Relaxed point defects in Tl10Sr12O17 (C2/m)

Each is one defect in a periodic cell, named by the atoms that it adds and removes. Nearby atoms may have rearranged, and its site needn't be the most stable one. Unless it was free, the lattice is the bulk crystal's, which may come from another functional.

One interstitial Sr atom (O51Sr37Tl30, charge +2), loosely relaxed in r2SCAN+rVV10:
118
Lattice="0 10.7502 0 -12.1431 5.3751 -0.1286 4.4977 5.3751 17.4617" pbc="T T T"
Tl -4.445 10.785 0.244
Tl -4.413 3.494 0.265
Tl -4.452 7.133 0.3
Sr -10.604 14.301 0.747
Sr -10.53 7.123 0.766
Sr -10.546 10.736 0.778
O -2.802 5.292 1.209
O -2.818 8.971 1.195
O -2.842 12.521 1.211
O -9.021 5.282 1.777
O -9.063 8.923 1.762
O -9.029 12.587 1.762
Sr -1.272 3.526 2.139
Sr -1.303 10.746 2.138
Sr -1.354 7.138 2.152
Tl -7.537 7.167 2.624
Tl -7.499 10.699 2.597
Sr -7.518 14.301 2.609
O 0.262 1.756 3.082
O 0.228 5.344 3.094
O 0.204 8.932 3.105
Tl -4.107 5.053 3.186
Tl -4.169 9.237 3.168
Tl -4.169 12.514 3.493
Sr -10.392 8.933 3.919
Sr -10.42 12.499 3.908
Sr -10.415 16.101 3.917
O -2.68 7.085 4.227
O -2.586 3.54 4.311
O -2.618 10.77 4.313
O -8.824 14.292 4.735
O -8.878 7.138 4.88
O -8.909 10.732 4.86
Tl -5.082 7.151 4.992
Sr -1.183 5.366 5.32
Sr -1.216 8.894 5.299
Sr -1.111 12.522 5.304
Tl -7.3 12.473 5.741
Tl -7.418 9.023 5.778
Tl -7.417 16.031 5.783
O 0.432 3.562 6.291
O 0.436 7.147 6.279
O 0.428 10.701 6.273
Tl -3.885 10.74 6.831
Tl -3.87 14.307 6.824
Sr -10.141 10.722 7.042
Sr -10.123 14.297 7.003
Sr -10.144 17.888 7.049
O -2.276 12.511 7.446
O -2.237 5.374 7.548
O -2.238 8.904 7.54
Tl -3.844 7.143 7.642
O -8.519 12.513 7.904
O -8.549 16.091 7.923
O -8.563 8.928 7.951
Sr -0.755 7.142 8.505
Sr -0.873 10.72 8.478
Sr -0.885 14.299 8.485
Sr -6.928 7.138 8.892
Sr -6.908 10.713 8.861
Sr -6.902 14.3 8.857
O 0.77 5.339 9.385
O 0.794 8.933 9.35
O 0.738 12.51 9.381
O -5.509 8.935 9.85
O -5.508 12.509 9.807
O -5.513 16.082 9.85
Sr 2.319 3.55 10.297
Sr 2.356 7.138 10.29
Sr 2.319 10.719 10.287
Tl -3.895 10.709 10.494
Tl -3.898 14.304 10.495
Tl -3.908 7.131 10.703
O -8.221 10.723 11.018
O -8.224 14.3 11.02
O -8.23 17.881 11.033
Tl -0.472 5.349 11.629
Tl -0.467 8.936 11.627
Tl -0.482 12.511 11.633
Sr -6.651 8.943 11.987
Sr -6.621 12.513 11.981
Sr -6.649 16.07 11.99
O 1.117 7.144 12.478
O 1.112 10.711 12.495
O 1.11 14.305 12.498
O -5.096 10.719 12.875
O -5.089 14.297 12.88
O -5.107 17.883 12.851
Sr 2.637 5.351 13.402
Sr 2.635 8.923 13.416
Sr 2.63 12.51 13.411
Tl -3.499 8.957 13.732
Tl -3.494 12.505 13.697
Tl -3.491 16.054 13.731
O -7.929 12.515 14.187
O -7.936 16.086 14.194
O -7.937 19.681 14.189
Tl -0.222 7.133 14.679
Tl -0.221 10.73 14.709
Tl -0.213 14.305 14.695
Sr -6.323 10.723 15.085
Sr -6.31 14.298 15.097
Sr -6.324 17.884 15.079
O 1.385 8.919 15.627
O 1.394 12.507 15.605
O 1.405 16.111 15.582
O -4.808 12.498 16.038
O -4.814 16.1 16.038
O -4.832 19.682 16.025
Sr 2.944 7.136 16.507
Sr 2.936 10.717 16.51
Sr 2.919 14.307 16.499
Tl -3.234 10.733 16.853
Tl -3.205 14.297 16.892
Tl -3.242 17.873 16.851
O -7.627 10.731 17.301
O -7.601 14.298 17.303
O -7.633 17.881 17.292

One interstitial Sr atom (O51Sr37Tl30, charge +1, atomic moments summing to 0.5 μB), loosely relaxed in r2SCAN+rVV10:
118
Lattice="0 10.7502 0 -12.1431 5.3751 -0.1286 4.4977 5.3751 17.4617" pbc="T T T"
Tl -4.459 10.783 0.242
Tl -4.444 3.481 0.253
Tl -4.457 7.134 0.305
Sr -10.627 14.3 0.749
Sr -10.538 7.122 0.769
Sr -10.577 10.735 0.771
O -2.838 5.295 1.204
O -2.84 8.97 1.19
O -2.857 12.522 1.205
O -9.089 8.949 1.748
O -9.05 5.251 1.773
O -9.059 12.577 1.756
Sr -1.303 3.53 2.153
Sr -1.391 7.134 2.158
Sr -1.331 10.747 2.153
Tl -7.488 7.161 2.564
Tl -7.528 10.699 2.585
Sr -7.551 14.287 2.593
O 0.253 1.758 3.077
O 0.216 5.339 3.083
O 0.191 8.935 3.093
Tl -4.207 5.004 3.166
Tl -4.226 9.264 3.17
Tl -4.189 12.506 3.513
Sr -10.387 8.932 3.915
Sr -10.444 12.502 3.906
Sr -10.416 16.098 3.915
O -2.622 7.104 4.242
O -2.601 3.536 4.327
O -2.609 10.773 4.337
O -8.827 14.277 4.718
O -8.912 10.747 4.834
O -8.872 7.131 4.861
Tl -4.897 7.13 5.097
Sr -1.19 5.365 5.306
Sr -1.213 8.903 5.298
Sr -1.105 12.521 5.305
Tl -7.38 8.996 5.726
Tl -7.292 12.47 5.721
Tl -7.381 16.055 5.743
O 0.455 3.555 6.287
O 0.453 7.145 6.275
O 0.457 10.712 6.276
Tl -3.858 10.72 6.839
Tl -3.85 14.319 6.825
Sr -10.117 10.715 7.024
Sr -10.099 14.3 6.987
Sr -10.108 17.891 7.04
O -2.202 5.325 7.532
O -2.204 8.947 7.535
O -2.251 12.516 7.456
Tl -3.831 7.144 7.793
O -8.53 8.927 7.944
O -8.506 12.511 7.898
O -8.521 16.094 7.92
Sr -0.744 7.141 8.469
Sr -0.847 10.731 8.476
Sr -0.856 14.291 8.489
Sr -6.885 14.301 8.846
Sr -6.903 7.137 8.908
Sr -6.889 10.712 8.852
O 0.812 8.93 9.34
O 0.79 5.345 9.372
O 0.777 12.51 9.381
O -5.499 12.511 9.81
O -5.505 8.958 9.87
O -5.51 16.059 9.869
Sr 2.339 3.553 10.288
Sr 2.368 7.139 10.277
Sr 2.344 10.717 10.28
Tl -3.891 10.708 10.493
Tl -3.894 14.321 10.491
Tl -3.835 7.155 10.786
O -8.215 10.726 11.016
O -8.217 14.297 11.017
O -8.223 17.885 11.037
Tl -0.463 5.346 11.608
Tl -0.455 8.941 11.603
Tl -0.469 12.511 11.619
Sr -6.645 8.941 12.001
Sr -6.618 12.512 11.978
Sr -6.647 16.078 12
O 1.119 7.144 12.459
O 1.127 10.715 12.479
O 1.12 14.307 12.485
O -5.104 10.724 12.893
O -5.103 14.297 12.896
O -5.155 17.881 12.921
Sr 2.636 5.354 13.394
Sr 2.635 8.924 13.404
Sr 2.631 12.51 13.407
Tl -3.504 12.508 13.7
Tl -3.506 16.055 13.747
Tl -3.503 8.958 13.752
O -7.935 12.517 14.186
O -7.953 16.08 14.2
O -7.955 19.687 14.194
Tl -0.233 7.139 14.665
Tl -0.228 10.736 14.694
Tl -0.225 14.304 14.686
Sr -6.337 10.723 15.095
Sr -6.324 14.299 15.109
Sr -6.357 17.884 15.101
O 1.381 8.918 15.601
O 1.387 12.509 15.599
O 1.394 16.114 15.569
O -4.825 12.497 16.039
O -4.841 16.106 16.043
O -4.864 19.674 16.036
Sr 2.93 7.136 16.506
Sr 2.913 10.716 16.511
Sr 2.898 14.311 16.498
Tl -3.247 10.727 16.855
Tl -3.224 14.301 16.895
Tl -3.274 17.874 16.865
O -7.629 14.294 17.308
O -7.651 21.483 17.306
O 4.472 12.507 17.43

One interstitial Tl atom (O51Sr36Tl31, charge +3), loosely relaxed in r2SCAN+rVV10:
118
Lattice="0 10.7502 0 -12.1431 5.3751 -0.1286 4.4977 5.3751 17.4617" pbc="T T T"
O -12.115 12.518 -0.126
O -12.112 16.089 -0.127
Tl -4.413 3.536 0.296
Tl -4.411 7.144 0.339
Tl -4.404 10.724 0.347
Sr -10.508 7.13 0.753
Sr -10.509 10.725 0.752
Sr -10.522 14.302 0.762
O -2.791 5.335 1.296
O -2.796 8.924 1.305
O -2.791 12.508 1.286
O -9.015 5.338 1.727
O -8.998 8.928 1.701
O -9.011 12.519 1.724
Sr -1.245 3.546 2.163
Sr -1.273 7.13 2.195
Sr -1.278 10.72 2.196
Tl -7.397 7.122 2.559
Tl -7.395 10.733 2.563
Tl -7.406 14.309 2.554
O 0.339 1.758 3.098
O 0.347 5.347 3.098
O 0.279 8.925 3.154
Tl -4.147 5.221 3.32
Tl -4.174 8.934 3.441
Tl -4.146 12.576 3.382
Sr -10.217 8.925 3.869
Sr -10.254 12.524 3.895
Sr -10.265 16.089 3.9
O -2.541 3.547 4.362
O -2.57 7.081 4.46
O -2.563 10.758 4.461
O -8.757 7.13 4.869
O -8.757 10.727 4.865
O -8.728 14.32 4.876
Sr -0.918 5.299 5.25
Sr -1.018 8.926 5.338
Sr -0.94 12.543 5.257
Tl -7.224 8.939 5.736
Tl -7.211 12.523 5.709
Tl -7.236 16.12 5.72
O 0.546 3.558 6.295
Tl -3.844 6.595 6.257
O 0.514 7.139 6.297
O 0.51 10.722 6.306
Tl -3.784 11.077 6.398
Tl -3.802 14.245 6.671
Sr -10.028 10.727 7.035
Sr -10.041 14.306 7.046
Sr -10.041 17.9 7.033
O -2.25 5.335 7.331
O -2.233 12.535 7.359
O -2.119 8.973 7.599
O -8.467 8.937 7.967
O -8.48 12.534 7.959
O -8.49 16.092 7.955
Tl -4.184 8.723 8.06
Sr -0.825 14.319 8.443
Sr -0.788 7.097 8.474
Sr -0.787 10.788 8.502
Sr -6.986 7.067 8.898
Sr -6.941 10.809 8.863
Sr -6.858 14.316 8.852
O 0.769 5.335 9.351
O 0.772 8.936 9.363
O 0.777 12.55 9.355
O -5.47 8.957 9.728
O -5.457 12.537 9.866
O -5.467 16.105 9.874
Sr 2.335 3.569 10.302
Sr 2.334 7.154 10.304
Sr 2.322 10.717 10.316
Tl -3.871 14.306 10.544
Tl -3.812 10.931 10.702
Tl -3.816 6.905 10.759
O -8.182 10.724 11.011
O -8.207 14.312 11.014
O -8.2 17.897 11.025
Tl -0.465 8.937 11.636
Tl -0.452 5.35 11.656
Tl -0.454 12.536 11.661
Sr -6.61 8.937 11.981
Sr -6.636 12.535 12.017
Sr -6.647 16.074 12.025
O 1.128 7.136 12.492
O 1.124 10.729 12.498
O 1.122 14.31 12.494
O -5.067 10.731 12.833
O -5.064 17.877 12.822
O -5.07 14.307 12.889
Sr 2.652 5.351 13.425
Sr 2.636 8.93 13.438
Sr 2.648 12.518 13.429
Tl -3.452 8.94 13.758
Tl -3.47 12.548 13.797
Tl -3.464 16.04 13.815
O -7.92 12.511 14.203
O -7.926 16.102 14.209
O -7.885 19.68 14.156
Tl -0.198 7.13 14.728
Tl -0.205 10.734 14.734
Tl -0.197 14.313 14.749
Sr -6.302 10.721 15.101
Sr -6.315 14.305 15.118
Sr -6.304 17.887 15.101
O 1.42 8.929 15.631
O 1.426 12.519 15.628
O 1.429 16.09 15.619
O -4.802 8.928 16.015
O -4.789 12.508 16.006
O -4.787 16.098 16.004
Sr 2.954 7.132 16.54
Sr 2.953 10.724 16.543
Sr 2.958 14.306 16.539
Tl -3.189 10.709 16.901
Tl -3.179 14.292 16.93
Tl -3.185 17.892 16.899
O -7.603 14.303 17.318

One interstitial Tl atom (O51Sr36Tl31, charge +1), relaxed in r2SCAN+rVV10:
118
Lattice="0 10.7502 0 -12.1431 5.3751 -0.1286 4.4977 5.3751 17.4617" pbc="T T T"
Tl -4.464 3.648 0.297
Tl -4.463 10.768 0.344
Tl -4.463 7.205 0.374
Sr -10.581 7.195 0.762
Sr -10.58 10.783 0.77
Sr -10.596 14.36 0.774
O -2.835 1.838 1.237
O -2.854 5.408 1.263
O -2.858 8.984 1.275
O -9.101 5.403 1.711
O -9.073 8.99 1.697
O -9.088 12.576 1.714
Sr -1.317 3.62 2.163
Sr -1.351 7.199 2.203
Sr -1.34 10.778 2.18
Tl -7.477 7.185 2.585
Tl -7.478 10.795 2.593
Tl -7.502 14.375 2.576
O 0.261 1.833 3.087
O 0.262 5.401 3.092
O 0.223 8.982 3.124
Tl -4.224 12.734 3.262
Tl -4.184 5.355 3.446
Tl -4.19 9.018 3.487
Sr -10.299 8.984 3.881
Sr -10.347 12.578 3.899
Sr -10.354 16.152 3.897
O -2.601 3.618 4.331
O -2.551 10.771 4.336
O -2.584 7.149 4.427
O -8.845 7.185 4.848
O -8.844 10.791 4.848
O -8.887 14.381 4.853
Sr -1.017 5.361 5.279
Sr -1.046 12.591 5.269
Sr -1.111 8.981 5.363
Tl -7.263 8.984 5.693
Tl -7.325 12.611 5.697
Tl -7.284 16.139 5.69
Tl -4.094 11.523 6.068
O 0.518 3.598 6.277
O 0.487 7.176 6.293
O 0.46 10.779 6.3
Tl -3.866 6.801 6.451
Tl -3.844 14.424 6.894
Sr -10.068 10.766 7.039
Sr -10.071 17.93 7.038
Sr -10.112 14.357 7.056
O -2.206 5.36 7.415
O -2.249 12.64 7.399
O -2.151 8.888 7.601
Tl -4.332 9.306 7.887
O -8.493 8.971 7.97
O -8.527 12.559 7.981
O -8.517 16.137 7.967
Sr -0.904 10.807 8.448
Sr -0.837 7.129 8.501
Sr -0.821 14.34 8.458
Sr -6.936 7.141 8.888
Sr -6.991 10.801 8.928
Sr -6.915 14.345 8.864
O 0.779 5.366 9.383
O 0.734 8.982 9.393
O 0.746 12.556 9.372
O -5.462 8.893 9.948
O -5.52 12.553 9.876
O -5.506 16.12 9.868
Sr 2.316 3.587 10.297
Sr 2.298 7.194 10.305
Sr 2.302 10.763 10.29
Tl -3.909 14.355 10.533
Tl -3.874 7.081 10.664
Tl -3.88 10.906 10.724
O -8.249 14.35 11.039
O -8.233 17.929 11.037
O -8.246 10.765 11.056
Tl -0.484 5.373 11.643
Tl -0.504 8.982 11.624
Tl -0.491 12.56 11.634
Sr -6.666 8.967 12.03
Sr -6.678 12.584 12.021
Sr -6.67 16.132 12.012
O 1.088 7.183 12.499
O 1.09 10.779 12.491
O 1.099 14.35 12.493
O -5.125 10.787 12.87
O -5.124 14.355 12.903
O -5.128 17.92 12.904
Sr 2.602 5.394 13.431
Sr 2.593 8.986 13.427
Sr 2.606 12.563 13.427
Tl -3.522 8.969 13.78
Tl -3.526 12.605 13.796
Tl -3.529 16.131 13.781
O -7.971 12.568 14.205
O -7.97 16.149 14.208
O -7.962 19.73 14.212
Tl -0.249 7.187 14.72
Tl -0.246 10.79 14.72
Tl -0.24 14.35 14.733
Sr -6.355 10.777 15.108
Sr -6.361 14.362 15.116
Sr -6.359 17.937 15.119
O 1.368 8.991 15.61
O 1.371 12.57 15.608
O 1.368 16.148 15.616
O -4.863 8.984 16.034
O -4.854 12.569 16.021
O -4.853 16.152 16.032
Sr 2.891 7.194 16.528
Sr 2.887 10.784 16.537
Sr 2.885 14.358 16.541
Tl -3.258 10.777 16.92
Tl -3.247 14.368 16.931
Tl -3.254 17.947 16.925
O 4.475 5.402 17.434
O 4.477 8.99 17.434
O 4.463 12.569 17.456

One interstitial Tl atom (O51Sr36Tl31, charge +2, atomic moments summing to 0.8 μB), relaxed in r2SCAN+rVV10:
118
Lattice="0 10.7502 0 -12.1431 5.3751 -0.1286 4.4977 5.3751 17.4617" pbc="T T T"
O -0.031 7.197 -0.001
Tl -4.465 3.641 0.304
Tl -4.462 10.767 0.348
Tl -4.459 7.203 0.364
Sr -10.571 7.192 0.76
Sr -10.573 10.783 0.763
Sr -10.588 14.36 0.769
O -2.842 1.835 1.277
O -2.849 5.407 1.279
O -2.854 8.987 1.291
O -9.087 5.398 1.723
O -9.065 8.989 1.704
O -9.083 12.575 1.724
Sr -1.311 3.621 2.169
Sr -1.344 7.2 2.202
Sr -1.339 10.778 2.192
Tl -7.465 7.181 2.576
Tl -7.465 10.792 2.578
Tl -7.483 14.363 2.569
O 0.275 1.824 3.092
O 0.271 5.403 3.098
O 0.225 8.988 3.141
Tl -4.205 12.706 3.308
Tl -4.187 5.352 3.422
Tl -4.21 8.999 3.47
Sr -10.287 8.985 3.878
Sr -10.334 12.577 3.901
Sr -10.329 16.147 3.901
O -2.597 3.618 4.357
O -2.598 7.16 4.444
O -2.583 10.802 4.396
O -8.826 7.19 4.856
O -8.827 10.786 4.857
O -8.84 14.363 4.862
Sr -1.009 5.373 5.269
Sr -1.007 12.603 5.26
Sr -1.088 8.985 5.354
Tl -7.272 8.981 5.714
Tl -7.303 12.576 5.701
Tl -7.275 16.141 5.697
Tl -3.994 11.431 6.168
O 0.502 3.604 6.286
O 0.473 7.184 6.299
O 0.461 10.779 6.3
Tl -3.861 6.831 6.433
Tl -3.846 14.426 6.756
Sr -10.078 10.766 7.036
Sr -10.074 17.936 7.034
Sr -10.102 14.356 7.05
O -2.246 5.368 7.388
O -2.274 12.603 7.364
O -2.163 8.911 7.601
O -8.505 8.975 7.966
Tl -4.292 9.266 7.978
O -8.532 12.567 7.966
O -8.525 16.135 7.961
Sr -0.838 7.127 8.5
Sr -0.87 10.811 8.463
Sr -0.853 14.342 8.455
Sr -6.969 7.123 8.877
Sr -7.017 10.825 8.916
Sr -6.915 14.348 8.864
O 0.751 5.366 9.365
O 0.727 8.98 9.375
O 0.732 12.565 9.357
O -5.492 8.929 9.846
O -5.52 12.557 9.879
O -5.51 16.127 9.869
Sr 2.298 3.593 10.296
Sr 2.285 7.197 10.308
Sr 2.292 10.762 10.297
Tl -3.917 14.359 10.536
Tl -3.867 7.031 10.681
Tl -3.867 10.966 10.745
O -8.251 10.768 11.04
O -8.257 14.352 11.027
O -8.236 17.936 11.022
Tl -0.497 5.377 11.649
Tl -0.512 8.983 11.629
Tl -0.498 12.567 11.642
Sr -6.669 8.973 12.006
Sr -6.694 12.589 12.024
Sr -6.686 16.131 12.015
O 1.078 7.185 12.495
O 1.082 10.78 12.489
O 1.084 14.354 12.49
O -5.125 10.789 12.848
O -5.129 14.357 12.897
O -5.129 17.927 12.865
Sr 2.596 5.398 13.431
Sr 2.585 8.985 13.433
Sr 2.601 12.566 13.426
Tl -3.52 8.97 13.77
Tl -3.525 12.614 13.807
Tl -3.531 16.122 13.788
O -7.978 12.566 14.212
O -7.976 16.151 14.208
O -7.952 19.734 14.187
Tl -0.252 7.186 14.728
Tl -0.25 10.791 14.725
Tl -0.245 14.355 14.74
Sr -6.358 10.777 15.105
Sr -6.369 14.362 15.118
Sr -6.359 17.94 15.108
O 1.364 8.99 15.621
O 1.372 12.573 15.613
O 1.369 16.147 15.623
O -4.863 8.984 16.027
O -4.851 12.568 16.015
O -4.852 16.154 16.021
Sr 2.887 7.193 16.539
Sr 2.889 10.784 16.541
Sr 2.89 14.36 16.543
Tl -3.255 10.77 16.916
Tl -3.246 14.365 16.933
Tl -3.255 17.948 16.918
O 4.477 8.988 17.446
O 4.471 5.401 17.452

O in place of one Sr atom (O52Sr35Tl30, charge +2), loosely relaxed in r2SCAN+rVV10:
117
Lattice="0 10.7502 0 -12.1431 5.3751 -0.1286 4.4977 5.3751 17.4617" pbc="T T T"
O -12.094 8.944 -0.096
O -12.077 12.526 -0.118
O -12.105 16.113 -0.075
Tl -4.388 3.57 0.401
Tl -4.383 7.137 0.355
Tl -4.39 10.751 0.398
Sr -10.523 7.156 0.803
Sr -10.512 10.727 0.804
Sr -10.506 14.31 0.799
O -2.777 5.345 1.29
O -2.773 8.929 1.301
O -2.794 12.519 1.319
O -8.985 5.366 1.707
O -9.037 8.934 1.792
O -9.021 12.512 1.781
Sr -1.266 7.133 2.221
Sr -1.303 3.547 2.268
Sr -1.298 10.734 2.26
Tl -7.389 7.178 2.559
Tl -7.438 10.721 2.607
Tl -7.398 14.305 2.597
O 0.312 8.933 3.144
O 0.27 1.773 3.188
O 0.318 5.349 3.171
Tl -4.17 8.823 3.398
Tl -4.154 5.343 3.465
Tl -4.185 12.518 3.544
Sr -10.288 12.537 3.949
Sr -10.256 16.122 3.899
Sr -10.336 8.923 3.961
O -2.568 7.092 4.379
O -2.595 3.519 4.489
O -2.678 10.672 4.492
O -8.779 14.321 4.927
O -8.664 7.26 4.982
O -8.781 10.697 4.955
Sr -1.044 5.336 5.358
Sr -1.016 8.962 5.362
Sr -1.087 12.421 5.51
Tl -7.35 9.035 5.803
Tl -7.246 12.591 5.778
Tl -7.273 16.115 5.78
O 0.654 10.743 6.089
O 0.489 3.561 6.389
O 0.482 7.181 6.364
Tl -4.036 10.24 6.453
Tl -3.902 6.881 6.617
Tl -3.971 14.474 6.629
Sr -10.097 10.794 7.12
Sr -10.139 14.389 7.115
Sr -10.164 17.869 7.126
O -2.612 8.65 7.227
O -2.255 5.34 7.482
O -2.531 11.507 7.647
O -2.425 12.905 7.627
O -8.417 8.988 7.899
O -8.482 12.557 7.981
O -8.479 16.144 7.963
Sr -0.92 7.308 8.505
Sr -0.768 14.399 8.618
Sr -6.842 7.166 8.863
Sr -6.793 10.79 8.876
Sr -6.87 14.353 8.885
O 0.771 5.426 9.452
O 0.828 8.839 9.538
O 0.907 12.722 9.525
O -5.413 8.956 9.773
O -5.393 12.584 9.8
O -5.432 16.136 9.827
Tl -3.617 10.773 10.159
Sr 2.425 7.161 10.345
Sr 2.329 10.768 10.281
Sr 2.467 3.637 10.354
Tl -3.818 14.358 10.429
Tl -3.827 7.179 10.454
O -8.139 17.934 11.038
O -8.086 10.774 11.055
O -8.151 14.35 11.054
Tl -0.373 9.018 11.567
Tl -0.371 12.552 11.557
Tl -0.373 5.42 11.692
Sr -6.5 8.986 11.989
Sr -6.506 12.54 12.004
Sr -6.574 16.134 11.993
O 1.148 7.169 12.529
O 1.136 10.757 12.473
O 1.184 14.381 12.509
O -5.006 14.342 12.915
O -4.997 17.924 12.89
O -5.016 10.755 13.016
Sr 2.693 8.963 13.445
Sr 2.696 12.554 13.436
Sr 2.724 5.386 13.475
Tl -3.464 8.975 13.713
Tl -3.468 12.501 13.714
Tl -3.455 16.107 13.708
O -7.868 12.549 14.215
O -7.877 16.125 14.201
O -7.863 19.704 14.203
Tl -0.17 10.759 14.747
Tl -0.156 7.186 14.771
Tl -0.155 14.345 14.75
Sr -6.281 14.325 15.136
Sr -6.273 17.909 15.125
Sr -6.283 10.743 15.165
O 1.451 8.955 15.632
O 1.461 12.536 15.627
O 1.464 16.123 15.645
O -4.747 8.936 16.037
O -4.752 16.111 16.031
O -4.758 12.543 16.05
Sr 2.962 7.166 16.578
Sr 2.975 10.737 16.557
Sr 2.974 14.321 16.566
Tl -3.162 10.726 16.922
Tl -3.169 14.306 16.904
Tl -3.159 17.889 16.916

O in place of one Sr atom (O52Sr35Tl30, charge -2), loosely relaxed in r2SCAN+rVV10:
117
Lattice="0 10.7502 0 -12.1431 5.3751 -0.1286 4.4977 5.3751 17.4617" pbc="T T T"
O -12.118 8.976 -0.114
O -12.094 12.517 -0.115
Tl -4.384 3.596 0.361
Tl -4.388 7.186 0.364
Tl -4.459 10.773 0.466
Sr -10.567 7.166 0.749
Sr -10.565 14.334 0.744
Sr -10.532 10.738 0.806
O -2.798 1.823 1.276
O -2.798 5.387 1.268
O -2.783 8.949 1.253
O -9.078 5.377 1.723
O -9.056 8.935 1.744
O -9.055 12.557 1.738
Sr -1.317 3.591 2.175
Sr -1.307 7.177 2.169
Sr -1.337 10.761 2.169
Tl -7.463 7.158 2.574
Tl -7.455 10.752 2.624
Tl -7.466 14.351 2.578
O 0.275 1.794 3.11
O 0.292 5.382 3.13
O 0.276 8.972 3.113
Tl -4.136 5.39 3.549
Tl -4.137 8.962 3.544
Tl -4.144 12.566 3.546
Sr -10.314 8.958 3.919
Sr -10.309 12.556 3.911
Sr -10.315 16.134 3.901
O -2.557 3.602 4.412
O -2.552 7.174 4.407
O -2.56 10.762 4.406
O -8.811 7.167 4.849
O -8.813 14.353 4.847
O -8.835 10.757 4.869
Sr -1.048 5.385 5.325
Sr -1.054 8.969 5.321
Sr -1.052 12.557 5.319
Tl -7.249 8.96 5.705
Tl -7.248 12.564 5.703
Tl -7.24 16.138 5.715
O 0.509 3.598 6.299
O 0.509 7.182 6.295
O 0.506 10.764 6.282
Tl -3.812 7.176 6.818
Tl -3.796 10.762 6.788
Tl -3.811 14.35 6.817
Sr -10.044 10.767 7.065
Sr -10.054 14.348 7.054
Sr -10.056 17.934 7.054
O -2.203 5.392 7.475
O -2.206 8.97 7.469
O -2.205 12.559 7.467
O -8.476 8.958 7.908
O -8.47 12.579 7.9
O -8.486 16.145 7.953
Sr -0.817 7.183 8.5
Sr -0.826 10.767 8.488
Sr -0.82 14.35 8.502
Sr -6.816 10.77 8.773
Sr -6.891 7.194 8.88
Sr -6.887 14.347 8.88
O 0.803 8.979 9.344
O 0.807 12.56 9.338
O 0.788 5.393 9.364
O -5.502 16.147 9.841
O -5.495 8.95 9.865
O -5.48 12.587 9.858
Sr 2.34 10.771 10.322
Sr 2.349 3.667 10.39
Sr 2.35 7.14 10.37
Tl -3.891 7.192 10.522
Tl -3.904 10.763 10.52
Tl -3.892 14.337 10.514
O -8.089 10.785 10.742
O -8.214 14.352 11.02
O -8.217 17.946 11.037
Tl -0.477 9.008 11.618
Tl -0.508 12.506 11.591
Tl -0.416 5.404 11.689
Sr -6.73 9.034 11.998
Sr -6.739 12.5 12.016
Sr -6.637 16.14 12.019
O 0.981 7.328 12.423
O 0.898 14.192 12.387
O 1.159 10.786 12.516
O -5.137 10.756 12.885
O -5.075 14.343 12.86
O -5.064 17.912 12.877
Sr 2.649 8.903 13.426
Sr 2.618 12.665 13.411
Tl -3.521 8.965 13.714
Tl -3.529 12.528 13.712
Tl -3.437 16.099 13.657
O -8.514 20.403 13.848
O -7.893 16.138 14.217
O -7.789 12.757 14.295
O -7.613 19.348 14.392
Tl -0.176 7.142 14.697
Tl -0.165 10.773 14.711
Tl -0.178 14.419 14.689
Sr -6.436 10.775 15.045
Sr -6.258 14.353 15.119
Sr -6.148 17.785 15.168
O 1.418 8.979 15.611
O 1.431 12.568 15.605
O 1.177 16.163 15.867
O -4.793 8.955 16.039
O -4.824 12.498 16.031
O -4.678 16.089 16.127
Sr 2.892 7.128 16.427
Sr 2.872 14.42 16.434
Sr 2.96 10.771 16.509
Tl -3.24 10.737 16.872
Tl -3.171 14.289 16.927
Tl -3.147 17.93 16.958
O 4.491 5.374 17.435
